Relaxed surfaces of HgCd2S3 (Cmc21)

Miller indices refer to the conventional cell with roughly a = 12.5 Å, b = 7.2 Å, c = 6.8 Å. A slab's termination, or an adsorbate's site, needn't be the most stable one. Unless it was free, the lattice is the bulk crystal's, which may come from another functional.

A (110) slab (8 Cd, 4 Hg and 12 S atoms), relaxed in r2SCAN:
24
Lattice="6.7978 0 0 0 7.2246 0 0 0 24.8174" pbc="T T F"
S 4.203 2.188 7.116
S 0.934 5.025 7.078
Hg 6.401 3.072 7.479
Cd 3.177 4.332 7.775
S 0.891 1.331 9.201
Cd 0.104 6.162 9.205
Cd 3.43 1.103 9.293
S 4.336 5.947 9.315
Cd 0.095 2.411 11.346
S 0.917 4.843 11.273
S 4.327 2.335 11.357
Hg 3.5 4.769 11.489
Hg 0.101 6.066 13.328
Cd 3.494 1.199 13.471
S 0.928 1.275 13.46
S 4.316 5.992 13.545
Cd 0.031 2.507 15.525
S 0.937 4.888 15.503
S 4.29 2.28 15.617
Cd 3.503 4.673 15.612
Cd 6.576 6.503 17.042
Hg 3.002 0.539 17.338
S 0.805 1.423 17.701
S 4.333 5.81 17.74

A (100) slab (8 Cd, 4 Hg and 12 S atoms), relaxed in r2SCAN with the first 8 atoms held:
24
Lattice="6.7978 0 0 0 7.2268 0 0 0 24.8035" pbc="T T F"
S 0.833 2.397 11.357
Hg 3.405 2.402 11.357
Hg 0.006 4.825 11.357
S 4.232 4.83 11.357
Cd 0.006 1.207 13.446
Cd 3.405 6.02 13.446
S 4.255 1.192 13.458
S 0.856 6.035 13.458
S 0.814 2.3 7.081
S 4.213 4.927 7.081
Cd 3.141 2.797 7.661
Cd 6.54 4.43 7.661
Cd 0.05 1.202 9.213
Cd 3.449 6.024 9.213
S 4.277 1.21 9.254
S 0.878 6.017 9.254
Cd 3.335 2.618 15.37
Cd 6.734 4.609 15.37
S 0.819 2.26 15.6
S 4.218 4.966 15.6
Hg 6.218 0.348 17.307
Hg 2.82 6.879 17.307
S 4.207 1.558 17.625
S 0.808 5.669 17.625

A (310) slab (12 Cd, 6 Hg and 18 S atoms), relaxed in r2SCAN:
36
Lattice="6.7978 0 0 0 12.5159 0 0 0 22.8221" pbc="T T F"
S 0.785 8.266 6.945
S 0.852 0.064 6.966
S 0.824 4.177 7.027
Cd 3.102 4.192 7.85
Hg 3.032 8.41 7.815
Cd 3.117 12.498 7.848
Hg 0.153 10.439 8.008
Cd 0.094 2.109 8.242
Cd 0.076 6.223 8.27
S 4.32 2.091 8.468
S 4.306 6.284 8.505
S 4.337 10.424 8.515
S 0.944 10.422 10.642
S 0.921 2.057 10.707
S 0.948 6.287 10.714
Hg 3.5 2.079 10.981
Cd 3.508 6.309 10.956
Cd 3.474 10.383 10.969
Hg 0.101 4.175 11.841
Cd 0.075 8.387 11.853
Cd 0.109 12.461 11.866
S 4.32 4.197 12.115
S 4.347 12.483 12.108
S 4.343 8.348 12.18
S 0.938 8.346 14.307
S 0.907 12.486 14.317
S 0.921 4.164 14.354
Cd 3.475 0.032 14.552
Cd 3.493 4.146 14.581
Hg 3.552 8.331 14.814
Cd 6.5 2.062 14.972
Cd 6.516 6.272 14.974
Hg 6.431 10.36 15.007
S 4.222 2.077 15.795
S 4.251 6.19 15.856
S 4.184 10.504 15.877

A (100) slab (16 Cd, 8 Hg and 24 S atoms), relaxed in r2SCAN:
48
Lattice="6.7978 0 0 0 14.4536 0 0 0 26.8921" pbc="T T F"
S 0.82 9.244 7.153
S 4.219 12.437 7.153
Hg 2.663 10.68 7.349
Hg 6.062 11.001 7.349
S 4.323 1.35 9.161
S 0.924 5.877 9.161
S 4.325 8.588 9.175
S 0.926 13.092 9.175
Cd 0.012 8.163 9.488
Cd 3.411 13.517 9.488
Cd 6.63 0.789 9.738
Cd 3.231 6.438 9.738
S 0.979 2.372 11.32
Cd 3.548 2.424 11.282
Cd 0.149 4.803 11.282
S 4.378 4.855 11.32
Cd 3.572 9.681 11.346
Cd 0.173 12 11.346
S 0.998 9.593 11.353
S 4.397 12.087 11.353
Hg 0.141 1.22 13.446
S 4.352 1.301 13.446
S 0.953 5.926 13.446
Hg 3.54 6.007 13.446
Hg 0.155 8.357 13.446
S 4.365 8.462 13.446
S 0.966 13.218 13.446
Hg 3.554 13.323 13.446
S 0.998 9.593 15.539
Cd 3.572 9.681 15.546
Cd 0.173 12 15.546
S 4.397 12.087 15.539
S 0.979 2.372 15.572
Cd 3.548 2.424 15.611
Cd 0.149 4.803 15.611
S 4.378 4.855 15.572
Cd 6.63 0.789 17.154
Cd 3.231 6.438 17.154
Cd 0.012 8.163 17.404
Cd 3.411 13.517 17.404
S 4.323 1.35 17.731
S 0.924 5.877 17.731
S 4.325 8.588 17.718
S 0.926 13.092 17.718
Hg 2.663 10.68 19.543
Hg 6.062 11.001 19.543
S 0.82 9.244 19.739
S 4.219 12.437 19.739
